Relaxed crystal structures

CsNi2S2 (I4/mmm), relaxed in r2SCAN:
{"group": "I4/mmm", "cell": {"a": 3.862, "c": 13.885}, "sites": [["Cs", "2a", 0, 0, 0], ["Ni", "4d", 0, 0.5, 0.25], ["S", "4e", 0, 0, 0.336]]}

CsY3S4 (R-3m), relaxed in r2SCAN:
{"group": "R-3m", "cell": {"a": 3.993, "c": 43.195}, "sites": [["Cs", "3a", 0, 0, 0], ["Y", "3b", 0, 0, 0.5], ["Y", "6c", 0, 0, 0.2396], ["S", "6c", 0, 0, 0.3929], ["S", "6c", 0, 0, 0.1302]]}

CsTh3S4 (R-3m), relaxed in r2SCAN:
{"group": "R-3m", "cell": {"a": 4.085, "c": 44.521}, "sites": [["Cs", "3a", 0, 0, 0], ["Th", "3b", 0, 0, 0.5], ["Th", "6c", 0, 0, 0.2395], ["S", "6c", 0, 0, 0.3905], ["S", "6c", 0, 0, 0.13]]}

CsTh2S3 (P-3m1), relaxed in r2SCAN:
{"group": "P-3m1", "cell": {"a": 4.117, "c": 11.491}, "sites": [["Cs", "1a", 0, 0, 0], ["Th", "2d", "2/3", "1/3", 0.3635], ["S", "2d", "1/3", "2/3", 0.2215], ["S", "1b", 0, 0, 0.5]]}

CsThS2 (R-3m), relaxed in PBEsol:
{"group": "R-3m", "cell": {"a": 4.092, "c": 24.137}, "sites": [["Cs", "3a", 0, 0, 0], ["Th", "3b", 0, 0, 0.5], ["S", "6c", 0, 0, 0.2314]]}

CsY2S3 (P-3m1), relaxed in r2SCAN:
{"group": "P-3m1", "cell": {"a": 4.007, "c": 11.283}, "sites": [["Cs", "1a", 0, 0, 0], ["Y", "2d", "2/3", "1/3", 0.3566], ["S", "2d", "1/3", "2/3", 0.2274], ["S", "1b", 0, 0, 0.5]]}
